Relaxed surfaces of PdXe35 (P-6m2)

Miller indices refer to the conventional cell with roughly a = 13.1 Å, c = 14.3 Å. A slab's termination, or an adsorbate's site, needn't be the most stable one. Unless it was free, the lattice is the bulk crystal's, which may come from another functional.

A (11-22) slab (3 Pd and 105 Xe atoms), relaxed in r2SCAN+rVV10 with the first 66 atoms held:
108
Lattice="18.9938 0 0 0 22.2834 0 0 0 31.3481" pbc="T T F"
Xe 18.646 4.956 11.709
Xe 9.157 8.666 11.724
Xe 18.503 12.336 11.69
Xe 9.185 16.098 11.742
Xe 18.666 19.808 11.735
Xe 9.215 1.194 11.882
Xe 3.685 3.69 12.522
Xe 13.214 7.537 12.487
Xe 3.675 11.157 12.533
Xe 13.234 14.763 12.466
Xe 3.703 18.578 12.503
Xe 13.106 22.266 12.605
Xe 17.102 8.753 13.212
Xe 17.189 1.23 13.292
Xe 7.704 4.95 13.303
Xe 7.727 12.372 13.324
Xe 17.212 16.092 13.313
Xe 7.814 19.895 13.404
Xe 11.811 11.125 14.011
Xe 2.248 0.015 14.083
Xe 2.22 7.436 14.113
Xe 2.238 14.832 14.094
Xe 11.703 18.678 14.129
Xe 11.683 3.622 14.15
Xe 15.701 12.336 14.733
Xe 6.413 1.194 14.926
Xe 15.732 4.956 14.874
Xe 6.251 8.666 14.881
Xe 6.27 16.098 14.907
Xe 15.759 19.808 14.892
Pd 10.28 0 15.674
Xe 0.783 3.714 15.674
Xe 10.28 7.428 15.674
Xe 0.783 11.142 15.674
Xe 10.28 14.856 15.674
Xe 0.783 18.569 15.674
Xe 14.146 1.194 16.422
Xe 14.289 16.098 16.441
Xe 4.827 4.956 16.474
Xe 14.308 8.666 16.467
Xe 4.8 19.808 16.457
Xe 4.858 12.336 16.615
Xe 8.876 3.622 17.198
Xe 18.339 7.436 17.235
Xe 8.857 18.678 17.22
Xe 18.312 0.015 17.265
Xe 8.749 11.125 17.337
Xe 18.321 14.832 17.254
Xe 12.745 19.895 17.944
Xe 12.855 4.95 18.045
Xe 12.832 12.372 18.024
Xe 3.347 16.092 18.035
Xe 3.37 1.23 18.056
Xe 3.457 8.753 18.136
Xe 7.454 22.266 18.744
Xe 16.874 3.69 18.826
Xe 16.884 11.157 18.815
Xe 16.857 18.578 18.845
Xe 7.345 7.537 18.861
Xe 7.326 14.763 18.882
Xe 11.344 1.194 19.466
Xe 1.913 4.956 19.639
Xe 11.402 8.666 19.624
Xe 11.375 16.098 19.607
Xe 1.894 19.808 19.613
Xe 2.056 12.336 19.658
Xe 13.461 12.438 6.846
Xe 17.515 11.173 7.612
Xe 8.112 14.822 7.646
Xe 11.868 8.662 8.365
Xe 2.593 12.385 8.465
Xe 12.141 16.056 8.563
Xe 16.382 15.135 8.871
Xe 16.03 7.329 9.132
Xe 6.674 11.096 9.263
Xe 6.564 18.57 9.27
Xe 10.609 19.843 10.036
Xe 10.537 4.909 10.075
Xe 1.093 8.654 10.061
Xe 1.233 16.13 10.093
Pd 14.941 13.712 10.608
Xe 14.584 11.011 10.689
Xe 5.13 7.381 10.836
Xe 5.173 0.035 10.865
Xe 14.567 3.664 10.879
Xe 5.194 14.831 10.91
Xe 14.648 18.539 10.922
Xe 15.365 14.831 20.438
Xe 5.912 18.539 20.427
Xe 15.386 0.035 20.483
Xe 5.992 3.664 20.469
Xe 15.43 7.381 20.512
Xe 5.975 11.011 20.66
Pd 5.618 13.712 20.74
Xe 10.023 4.909 21.273
Xe 0.473 8.654 21.287
Xe 0.333 16.13 21.255
Xe 9.95 19.843 21.313
Xe 13.885 11.096 22.086
Xe 13.995 18.57 22.078
Xe 4.53 7.329 22.216
Xe 4.178 15.135 22.477
Xe 8.418 16.056 22.785
Xe 17.966 12.385 22.883
Xe 8.691 8.662 22.983
Xe 3.045 11.173 23.736
Xe 12.447 14.822 23.702
Xe 7.099 12.438 24.502

A (10-10) slab (1 Pd and 35 Xe atoms), relaxed in r2SCAN+rVV10 with the first 24 atoms held:
36
Lattice="12.8653 0 0 0 13.9732 0 0 0 24.2051" pbc="T T F"
Xe 6.433 0 9.627
Xe 2.122 6.987 9.636
Xe 6.433 6.987 9.627
Xe 10.744 6.987 9.636
Xe 2.101 0 9.736
Xe 10.765 0 9.736
Xe 4.287 3.501 10.866
Xe 8.578 3.501 10.866
Xe 4.287 10.472 10.866
Xe 8.578 10.472 10.866
Xe 0 3.351 10.953
Xe 0 10.622 10.953
Pd 0 0 13.341
Xe 4.172 0 13.324
Xe 8.693 0 13.324
Xe 0 6.987 13.341
Xe 4.27 6.987 13.356
Xe 8.595 6.987 13.356
Xe 2.069 3.351 14.536
Xe 10.797 3.351 14.536
Xe 2.069 10.622 14.536
Xe 10.797 10.622 14.536
Xe 6.433 3.469 14.571
Xe 6.433 10.504 14.571
Xe 6.433 3.498 7.045
Xe 6.433 10.475 7.045
Xe 2.137 3.446 7.095
Xe 10.728 3.446 7.095
Xe 2.137 10.527 7.095
Xe 10.728 10.527 7.095
Xe 2.052 0 16.955
Xe 10.814 0 16.955
Xe 6.433 0 17.122
Xe 2.142 6.987 17.106
Xe 10.724 6.987 17.106
Xe 6.433 6.987 17.156

A (11-23) slab (3 Pd and 105 Xe atoms), relaxed in r2SCAN+rVV10 with the first 67 atoms held:
108
Lattice="22.2834 0 0 11.1417 23.8256 0 0 0 29.7003" pbc="T T F"
Xe 6.186 0.292 11.377
Xe 13.617 0.316 11.399
Xe 3.705 5.816 11.719
Xe 11.126 5.849 11.695
Xe 18.593 5.837 11.704
Xe 6.191 11.352 12.014
Xe 21.054 11.371 12.04
Xe 13.53 11.44 12.136
Xe 18.662 16.938 12.292
Xe 25.888 16.914 12.31
Xe 11.159 16.785 12.403
Xe 21.089 22.256 12.579
Xe 28.469 22.393 12.626
Xe 13.617 22.406 12.655
Xe 7.428 4.097 12.964
Xe 14.856 4.097 12.964
Xe 22.283 4.097 12.964
Xe 17.327 9.628 13.302
Xe 24.759 9.614 13.273
Xe 9.947 9.764 13.349
Xe 22.3 15.236 13.525
Xe 7.52 15.083 13.635
Xe 14.747 15.107 13.618
Xe 24.672 20.581 13.792
Xe 9.912 20.65 13.888
Xe 17.333 20.669 13.913
Xe 11.126 2.346 14.232
Xe 3.705 2.379 14.208
Xe 18.593 2.358 14.224
Xe 13.617 7.879 14.529
Xe 6.186 7.903 14.551
Xe 21.089 7.905 14.695
Pd 11.142 13.405 14.85
Xe 18.569 13.405 14.85
Xe 25.997 13.405 14.85
Xe 21.089 18.905 15.005
Xe 28.469 18.908 15.149
Xe 13.617 18.931 15.172
Xe 7.451 0.627 15.477
Xe 14.847 0.606 15.492
Xe 22.268 0.639 15.468
Xe 17.333 6.142 15.787
Xe 9.912 6.16 15.813
Xe 24.672 6.23 15.908
Xe 7.52 11.727 16.065
Xe 14.747 11.704 16.082
Xe 22.3 11.574 16.176
Xe 9.947 17.046 16.351
Xe 17.327 17.182 16.398
Xe 24.759 17.196 16.428
Xe 14.856 22.713 16.736
Xe 22.283 22.713 16.736
Xe 29.711 22.713 16.736
Xe 13.617 4.404 17.045
Xe 6.186 4.418 17.074
Xe 21.089 4.554 17.122
Xe 11.159 10.026 17.297
Xe 18.662 9.873 17.408
Xe 25.888 9.896 17.391
Xe 13.53 15.371 17.564
Xe 21.054 15.44 17.66
Xe 28.475 15.458 17.686
Xe 11.126 20.961 18.005
Xe 18.593 20.973 17.996
Xe 25.989 20.994 17.981
Xe 2.475 2.669 18.301
Xe 17.327 2.692 18.324
Xe 21.056 18.225 6.851
Xe 14.839 11.114 7.765
Xe 25.007 16.54 8.005
Xe 17.359 16.549 8.198
Xe 22.269 22.096 8.394
Xe 18.579 9.337 9.082
Xe 10.883 9.915 9.194
Xe 18.312 20.661 9.328
Xe 13.425 14.797 9.424
Xe 28.781 14.722 9.453
Xe 26.109 20.419 9.608
Xe 9.88 2.068 10.028
Xe 7.415 7.573 10.359
Xe 22.318 7.598 10.365
Xe 14.773 7.655 10.363
Xe 24.772 13.079 10.625
Xe 17.285 13.121 10.754
Xe 22.441 18.611 10.818
Pd 19.741 18.958 10.805
Xe 14.894 18.603 11.034
Xe 29.754 18.581 11.006
Xe 10.38 13.232 12.269
Xe 10.38 13.574 17.427
Xe 7.471 8.234 18.695
Xe 14.899 8.204 18.668
Pd 19.738 7.853 18.897
Xe 22.44 8.201 18.888
Xe 17.306 13.711 18.983
Xe 24.753 13.688 19.043
Xe 22.259 19.212 19.332
Xe 29.756 19.223 19.336
Xe 21.017 0.919 19.671
Xe 3.827 6.395 20.092
Xe 6.443 12.089 20.245
Xe 13.484 12.027 20.298
Xe 18.323 6.137 20.372
Xe 26.015 17.486 20.664
Xe 22.28 4.704 21.303
Xe 17.4 10.228 21.499
Xe 24.992 10.267 21.706
Xe 21.075 8.548 22.875

A (21-31) slab (3 Pd and 105 Xe atoms), relaxed in r2SCAN+rVV10 with the first 66 atoms held:
108
Lattice="18.9938 0 0 -2.7917 26.1535 0 0 0 30.2098" pbc="T T F"
Xe 6.595 1.28 11.719
Xe 11.062 18.708 11.742
Xe 6.413 7.377 11.832
Xe -0.682 9.996 11.761
Xe 10.75 24.766 11.862
Xe -0.9 16.09 11.974
Xe 14.637 2.699 12.414
Xe 7.454 11.347 12.362
Xe 2.576 0.037 12.527
Xe 14.146 8.731 12.469
Xe 7.045 17.472 12.529
Xe 0.142 20.06 12.499
Xe 3.685 4.139 13.066
Xe 15.419 12.844 13.086
Xe 8.142 21.573 13.1
Xe 10.627 1.476 13.211
Xe 3.37 10.194 13.197
Xe 15.08 18.888 13.196
Xe 11.683 5.641 13.697
Xe 11.344 11.484 13.766
Xe 4.391 14.356 13.779
Xe 16.202 22.989 13.758
Xe 18.646 2.864 13.864
Xe 4.031 20.197 13.908
Xe 0.783 6.981 14.43
Xe 12.527 15.68 14.438
Xe 5.268 24.398 14.43
Xe 7.704 4.308 14.538
Xe 12.173 21.744 14.541
Xe 0.501 13.186 14.567
Xe 8.876 8.399 14.996
Pd 1.565 17.126 15.102
Xe 15.732 5.728 15.213
Xe 8.475 14.446 15.2
Xe 1.237 23.179 15.216
Xe 13.268 25.826 15.214
Xe 5.14 1.117 15.774
Xe 16.874 9.842 15.751
Xe 9.597 18.559 15.793
Xe 4.827 7.175 15.894
Xe 16.693 15.94 15.864
Xe 9.38 24.652 16.006
Xe 5.923 11.262 16.446
Xe -1.261 19.91 16.394
Xe 13.214 2.469 16.531
Xe 5.432 17.294 16.501
Xe 12.855 8.599 16.559
Xe -1.669 26.035 16.561
Xe 2.22 3.983 17.133
Xe 13.964 12.702 17.098
Xe 6.705 21.407 17.118
Xe 9.157 1.297 17.228
Xe 1.913 10.039 17.243
Xe 13.65 18.757 17.229
Xe 2.969 14.204 17.729
Xe 10.28 5.398 17.79
Xe 2.63 20.047 17.798
Xe 14.671 22.919 17.811
Xe 17.102 2.606 17.94
Xe 9.932 11.427 17.896
Xe -0.654 6.807 18.462
Xe 11.062 15.543 18.462
Xe 3.813 24.242 18.47
Xe 6.251 4.153 18.573
Xe -1.01 12.871 18.57
Xe 10.781 21.749 18.599
Xe 11.674 8.711 6.735
Xe 7.478 7.154 7.505
Xe 15.721 8.962 8.443
Xe 4.925 10.333 9.019
Xe 16.979 13.091 8.951
Xe 12.864 11.998 9.317
Xe 13.171 5.674 9.571
Xe 5.97 14.478 9.642
Xe 2.292 7.142 10.277
Xe 14.059 15.959 10.302
Xe 9.165 4.351 10.36
Xe 1.951 13.15 10.441
Xe 10.123 8.485 10.641
Xe 17.215 5.881 11.115
Xe 10.013 14.551 11.121
Xe 2.748 23.236 11.08
Pd 12.094 10.319 11.312
Xe 2.971 17.252 11.253
Xe 0.188 16.97 18.957
Pd 13.042 1.541 19.085
Xe -0.209 22.979 19.235
Xe 14.273 5.555 19.299
Xe 7.017 14.281 19.314
Xe 11.923 25.6 19.51
Xe 3.667 0.96 19.833
Xe 8.143 18.438 19.833
Xe 15.363 9.716 19.927
Xe 15.118 15.709 19.992
Xe 7.835 24.601 19.986
Xe 16.178 19.873 20.51
Xe 4.131 17.124 20.703
Xe 15.93 25.8 20.844
Xe 11.446 2.716 20.899
Xe 5.214 21.307 21.214
Xe 0.812 3.87 21.256
Xe 7.598 1.131 21.447
Xe 12.167 18.609 21.351
Xe 1.18 19.933 22.019
Xe 15.696 2.673 22.076
Xe 9.306 21.564 22.704
Xe 2.162 24.1 22.666
Xe 10.153 25.773 23.441

A (10-13) slab (3 Pd and 105 Xe atoms), relaxed in r2SCAN+rVV10 with the first 69 atoms held:
108
Lattice="12.8653 0 0 6.4327 36.2282 0 0 0 30.7547" pbc="T T F"
Xe 10.72 16.602 11.447
Xe 15.011 16.602 11.447
Xe 6.433 16.58 11.619
Xe 2.122 6.113 12.054
Xe 6.433 6.121 12.051
Xe 10.744 6.113 12.054
Xe 10.714 32.994 12.15
Xe 15.017 32.994 12.15
Xe 6.433 33.011 12.177
Xe 10.794 22.607 12.732
Xe 14.937 22.607 12.732
Xe 6.433 22.522 12.767
Xe 12.865 13.196 12.906
Xe 4.364 13.275 13.001
Xe 8.501 13.275 13.001
Xe 4.27 2.681 13.489
Xe 8.595 2.681 13.489
Xe 12.865 2.695 13.484
Xe 12.865 29.445 13.505
Xe 8.578 29.583 13.61
Xe 17.153 29.583 13.61
Xe 4.332 18.995 14.242
Xe 8.533 18.995 14.242
Xe 12.865 19.096 14.2
Xe 2.151 9.758 14.343
Xe 6.433 9.751 14.311
Xe 10.714 9.758 14.343
Xe 10.797 26.139 14.887
Xe 14.934 26.139 14.887
Xe 8.581 35.518 14.907
Xe 12.865 35.496 14.916
Xe 17.15 35.518 14.907
Xe 6.433 26.152 15.01
Pd 6.433 15.669 15.632
Xe 10.605 15.685 15.626
Xe 15.126 15.685 15.626
Xe 4.287 6.323 15.745
Xe 8.578 6.323 15.745
Xe 12.865 6.301 15.916
Xe 6.433 32.07 16.348
Xe 4.281 22.714 16.447
Xe 8.584 22.714 16.447
Xe 10.744 32.062 16.352
Xe 14.987 32.062 16.352
Xe 12.865 22.732 16.475
Xe 4.361 12.327 17.029
Xe 8.504 12.327 17.029
Xe 12.865 12.242 17.065
Xe 6.433 2.917 17.203
Xe 2.069 2.995 17.298
Xe 10.797 2.995 17.298
Xe 6.433 19.165 17.803
Xe 8.595 28.629 17.787
Xe 12.865 28.643 17.781
Xe 17.135 28.629 17.787
Xe 10.72 19.303 17.908
Xe 15.011 19.303 17.908
Xe 2.101 8.715 18.539
Xe 10.765 8.715 18.539
Xe 6.433 8.816 18.497
Xe 6.433 35.7 18.609
Xe 10.714 35.707 18.64
Xe 15.017 35.707 18.64
Xe 4.364 15.86 19.185
Xe 8.501 15.86 19.185
Xe 6.433 25.217 19.213
Xe 10.717 25.239 19.204
Xe 15.013 25.239 19.204
Xe 12.865 15.872 19.307
Xe 8.611 26.894 6.869
Xe 17.119 26.894 6.869
Xe 10.697 23.365 8.303
Xe 15.034 23.365 8.303
Xe 6.433 23.454 8.468
Xe 10.629 29.575 9.544
Xe 15.102 29.575 9.544
Xe 6.433 29.447 9.753
Xe 12.865 20.015 9.937
Xe 4.292 20.009 9.999
Xe 8.573 20.009 9.999
Pd 12.865 28.558 10.894
Xe 12.865 25.793 10.979
Xe 8.619 26.017 11.179
Xe 17.112 26.017 11.179
Pd 12.865 4.7 18.27
Xe 4.256 5.382 20.04
Xe 8.609 5.382 20.04
Xe 12.865 5.752 20.713
Xe 4.3 21.769 20.683
Xe 8.566 21.769 20.683
Xe 12.865 21.802 20.742
Xe 6.433 12.399 20.799
Xe 10.718 12.417 20.754
Xe 15.013 12.417 20.754
Xe 6.433 1.908 21.499
Xe 2.109 2.016 21.479
Xe 10.756 2.016 21.479
Xe 6.433 18.294 22.105
Xe 10.71 18.297 22.13
Xe 15.021 18.297 22.13
Xe 4.205 8.986 22.364
Xe 8.66 8.986 22.364
Xe 4.288 14.83 23.609
Xe 8.577 14.83 23.609
Xe 12.865 14.833 23.638
Xe 6.433 5.542 23.823
Xe 2.211 5.448 24.266
Xe 10.654 5.448 24.266

A (21-30) slab (3 Pd and 105 Xe atoms), relaxed in r2SCAN+rVV10 with the first 76 atoms held:
108
Lattice="13.9732 0 0 0 34.0384 0 0 0 31.5959" pbc="T T F"
Pd 0 12.157 11.346
Xe 6.987 12.157 11.346
Xe 6.987 23.521 11.361
Xe 0 23.508 11.463
Xe 3.351 9.811 11.797
Xe 10.622 9.811 11.797
Xe 3.501 21.072 11.815
Xe 10.472 21.072 11.815
Xe 0 4.863 12.75
Xe 6.987 4.863 12.75
Xe 0 16.105 12.696
Xe 6.987 16.186 12.758
Xe 0 27.478 12.838
Xe 6.987 27.531 12.75
Xe 3.469 2.423 13.219
Xe 10.504 2.423 13.219
Xe 3.351 13.72 13.152
Xe 10.622 13.72 13.152
Xe 3.351 25.095 13.3
Xe 10.622 25.095 13.3
Xe 6.987 8.919 14.13
Xe 0 9.014 14.09
Xe 6.987 20.273 14.174
Xe 0 20.376 14.175
Xe 0 31.607 14.153
Xe 6.987 31.607 14.153
Xe 3.469 6.489 14.627
Xe 10.504 6.489 14.627
Xe 3.469 17.832 14.614
Xe 10.504 17.832 14.614
Xe 3.501 29.174 14.621
Xe 10.472 29.174 14.621
Xe 0 12.928 15.446
Xe 6.987 12.978 15.536
Xe 6.987 1.639 15.572
Pd 0 24.313 15.557
Xe 6.987 24.313 15.557
Xe 0 1.626 15.674
Xe 3.501 10.536 16.024
Xe 10.472 10.536 16.024
Xe 3.351 21.967 16.008
Xe 10.622 21.967 16.008
Xe 3.501 33.229 16.026
Xe 10.472 33.229 16.026
Xe 0 28.261 16.907
Xe 0 5.596 17.05
Xe 6.987 5.649 16.961
Xe 0 17.019 16.961
Xe 6.987 17.019 16.961
Xe 6.987 28.343 16.969
Xe 3.469 14.58 17.43
Xe 10.504 14.58 17.43
Xe 3.351 25.877 17.363
Xe 10.622 25.877 17.363
Xe 3.351 3.213 17.511
Xe 10.622 3.213 17.511
Xe 6.987 21.075 18.341
Xe 0 21.17 18.301
Xe 0 9.725 18.364
Xe 6.987 9.725 18.364
Xe 6.987 32.43 18.385
Xe 0 32.533 18.387
Xe 3.501 7.293 18.833
Xe 10.472 7.293 18.833
Xe 3.469 18.645 18.839
Xe 10.504 18.645 18.839
Xe 3.469 29.989 18.825
Xe 10.504 29.989 18.825
Xe 0 25.085 19.657
Xe 6.987 25.135 19.747
Pd 0 2.431 19.768
Xe 6.987 2.431 19.768
Xe 3.351 0.086 20.22
Xe 10.622 0.086 20.22
Xe 3.501 22.693 20.235
Xe 10.472 22.693 20.235
Xe 0 11.577 6.041
Xe 6.987 11.109 6.625
Xe 3.327 8.716 7.285
Xe 10.646 8.716 7.285
Xe 6.987 15.328 8.317
Xe 3.667 12.677 8.751
Xe 10.307 12.677 8.751
Xe 0 14.132 9.475
Xe 6.987 8.17 9.828
Xe 6.987 19.418 9.848
Xe 0 9.822 9.863
Xe 0 19.393 9.86
Xe 3.422 5.719 10.346
Xe 10.551 5.719 10.346
Xe 3.463 16.872 10.273
Xe 10.51 16.872 10.273
Xe 0 4.969 20.762
Xe 0 29.206 21.157
Xe 6.987 6.548 21.325
Xe 6.987 29.231 21.26
Xe 3.475 26.737 21.717
Xe 10.498 26.737 21.717
Xe 3.679 3.925 21.929
Xe 10.294 3.925 21.929
Xe 0 0.821 22.008
Xe 6.987 33.363 22.673
Xe 3.395 30.902 23.102
Xe 10.578 30.902 23.102
Xe 6.987 3.278 24.5
Xe 3.338 0.807 24.791
Xe 10.635 0.807 24.791
Xe 0 3.889 24.891

A (10-12) slab (2 Pd and 70 Xe atoms), relaxed in r2SCAN+rVV10 with the first 30 atoms held:
72
Lattice="12.8653 0 0 0 26.3021 0 0 0 28.0928" pbc="T T F"
Xe 0 3.712 11.431
Xe 4.27 3.699 11.439
Xe 8.595 3.699 11.439
Xe 2.26 16.877 11.422
Pd 6.433 16.863 11.431
Xe 10.605 16.877 11.422
Xe 6.433 20.667 13.001
Xe 4.287 7.66 13.069
Xe 8.578 7.66 13.069
Xe 2.145 20.82 13.082
Xe 10.72 20.82 13.082
Xe 0 7.667 13.242
Xe 2.148 0.585 13.392
Xe 6.433 0.565 13.404
Xe 10.717 0.585 13.392
Xe 0 13.716 13.404
Xe 4.361 13.794 13.355
Xe 8.504 13.794 13.355
Xe 4.364 17.631 14.905
Xe 8.501 17.631 14.905
Xe 0 17.664 15.024
Xe 6.433 4.538 15.064
Xe 2.069 4.631 15.146
Xe 10.797 4.631 15.146
Xe 2.101 10.477 15.435
Xe 10.765 10.477 15.435
Xe 6.433 10.57 15.377
Xe 0 23.721 15.377
Xe 4.311 23.714 15.382
Xe 8.554 23.714 15.382
Xe 6.433 17.163 6.442
Xe 2.126 17.142 6.831
Xe 10.74 17.142 6.831
Xe 0 14.053 9.04
Xe 6.433 6.863 9.338
Xe 4.487 14.515 9.264
Xe 8.379 14.515 9.264
Xe 2.133 6.91 9.39
Xe 10.733 6.91 9.39
Xe 0 19.979 9.385
Xe 4.473 19.466 9.543
Xe 8.392 19.466 9.543
Xe 2.166 10.884 11.05
Xe 6.433 10.884 10.954
Xe 10.699 10.884 11.05
Xe 4.294 23.867 10.952
Xe 8.571 23.867 10.952
Xe 0 24.01 10.987
Xe 2.135 14.489 16.955
Xe 6.433 14.526 17.013
Xe 10.73 14.489 16.955
Xe 0 1.339 17.12
Xe 4.281 1.367 17.101
Xe 8.585 1.367 17.101
Pd 0 11.211 17.056
Xe 4.286 7.451 17.44
Xe 8.58 7.451 17.44
Xe 2.151 20.524 17.418
Xe 6.433 20.519 17.389
Xe 10.714 20.524 17.418
Xe 4.25 11.467 19.054
Xe 8.615 11.467 19.054
Xe 4.281 17.32 19.42
Xe 8.584 17.32 19.42
Xe 2.136 4.302 19.498
Xe 6.433 4.284 19.487
Xe 10.73 4.302 19.498
Xe 0 17.266 19.453
Xe 0 11.906 19.625
Xe 2.109 8.35 21.041
Xe 10.756 8.35 21.041
Xe 6.433 8.308 21.152

A (30-32) slab (4 Pd and 140 Xe atoms), relaxed in r2SCAN+rVV10 with the first 72 atoms held:
144
Lattice="12.8653 0 0 0 47.4741 0 0 0 31.2464" pbc="T T F"
Xe 4.364 32.305 13.607
Xe 8.501 32.305 13.607
Xe 4.281 0.737 13.704
Xe 8.584 0.737 13.704
Xe 0 0.768 13.714
Xe 6.433 8.698 13.716
Xe 2.069 8.819 13.74
Xe 10.797 8.819 13.74
Xe 0 16.419 13.722
Xe 4.287 16.592 13.716
Xe 8.578 16.592 13.716
Xe 2.151 24.517 13.727
Xe 6.433 24.491 13.707
Xe 10.714 24.517 13.727
Xe 0 32.392 13.693
Xe 2.145 40.315 13.709
Xe 10.72 40.315 13.709
Xe 6.433 40.407 13.855
Xe 2.148 4.437 14.237
Xe 10.717 4.437 14.237
Xe 4.172 12.346 14.243
Xe 8.693 12.346 14.243
Xe 4.361 28.206 14.177
Xe 8.504 28.206 14.177
Xe 6.433 4.426 14.258
Pd 0 12.338 14.258
Xe 2.122 20.247 14.266
Xe 10.744 20.247 14.266
Xe 6.433 20.251 14.258
Xe 0 28.163 14.258
Xe 2.163 36.068 14.272
Xe 6.433 36.075 14.258
Xe 10.703 36.068 14.272
Xe 0 43.988 14.258
Xe 4.332 43.936 14.355
Xe 8.533 43.936 14.355
Xe 2.069 14.737 16.886
Xe 10.797 14.737 16.886
Xe 0 6.923 16.986
Xe 4.281 6.949 17.006
Xe 8.584 6.949 17.006
Xe 6.433 14.824 16.973
Xe 4.287 22.747 16.988
Xe 8.578 22.747 16.988
Xe 2.151 30.643 16.983
Xe 10.714 30.643 16.983
Xe 6.433 30.674 16.994
Xe 0 38.604 16.995
Xe 4.364 38.725 17.019
Xe 8.501 38.725 17.019
Xe 6.433 46.325 17.001
Xe 2.145 46.498 16.995
Xe 10.72 46.498 16.995
Xe 0 22.839 17.135
Xe 0 2.683 17.538
Xe 4.311 2.679 17.545
Xe 8.554 2.679 17.545
Xe 2.072 10.638 17.456
Xe 6.433 10.595 17.538
Xe 10.794 10.638 17.456
Xe 0 18.507 17.538
Xe 6.433 26.42 17.538
Xe 0 34.332 17.538
Xe 4.285 34.343 17.517
Xe 8.581 34.343 17.517
Pd 6.433 42.244 17.538
Xe 2.26 42.252 17.523
Xe 10.605 42.252 17.523
Xe 4.27 18.5 17.551
Xe 8.595 18.5 17.551
Xe 2.101 26.369 17.634
Xe 10.765 26.369 17.634
Xe 2.128 27.967 6.836
Xe 10.737 27.967 6.836
Xe 6.433 28.038 7.212
Xe 2.137 23.583 7.47
Xe 10.728 23.583 7.47
Xe 0 31.741 7.469
Xe 4.276 31.758 7.465
Xe 8.59 31.758 7.465
Xe 6.433 23.752 7.657
Xe 4.048 26.288 10.219
Xe 8.817 26.288 10.219
Xe 0 10.24 10.3
Xe 4.296 10.339 10.304
Xe 8.569 10.339 10.304
Xe 6.433 18.349 10.323
Xe 0 26.217 10.301
Xe 6.433 34.174 10.333
Xe 2.144 18.203 10.355
Xe 10.722 18.203 10.355
Xe 2.144 34.202 10.366
Xe 10.722 34.202 10.366
Xe 2.14 29.947 10.823
Xe 10.726 29.947 10.823
Xe 0 6.027 10.889
Xe 4.282 6.099 10.903
Xe 8.584 6.099 10.903
Xe 6.433 14.065 10.928
Xe 0 21.965 10.92
Xe 4.284 22.042 10.95
Xe 8.581 22.042 10.95
Xe 0 37.896 10.875
Xe 4.305 37.917 10.906
Xe 8.56 37.917 10.906
Xe 2.003 13.806 11.271
Xe 10.862 13.806 11.271
Pd 6.433 25.658 11.267
Pd 0 20.763 19.109
Xe 4.355 44.716 20.2
Xe 8.51 44.716 20.2
Xe 4.272 13.072 20.325
Xe 8.594 13.072 20.325
Xe 0 28.918 20.343
Xe 4.294 28.963 20.314
Xe 8.571 28.963 20.314
Xe 6.433 36.848 20.346
Xe 2.157 36.897 20.326
Xe 10.708 36.897 20.326
Xe 0 44.857 20.345
Xe 0 13.076 20.376
Xe 6.433 21.031 20.379
Xe 2.316 21.087 20.559
Xe 10.549 21.087 20.559
Xe 4.395 40.631 20.687
Xe 8.47 40.631 20.687
Xe 2.131 16.821 20.829
Xe 10.734 16.821 20.829
Xe 6.433 16.776 20.895
Xe 4.283 24.768 20.943
Xe 8.582 24.768 20.943
Xe 2.143 32.63 20.928
Xe 6.433 32.627 20.936
Xe 10.723 32.63 20.928
Xe 0 40.607 20.883
Xe 0 19.303 23.677
Xe 6.433 27.353 23.748
Xe 4.296 19.204 23.835
Xe 8.569 19.204 23.835
Xe 2.149 27.38 23.758
Xe 10.716 27.38 23.758
Xe 6.433 22.996 24.276
Xe 2.146 23.062 24.364
Xe 10.719 23.062 24.364
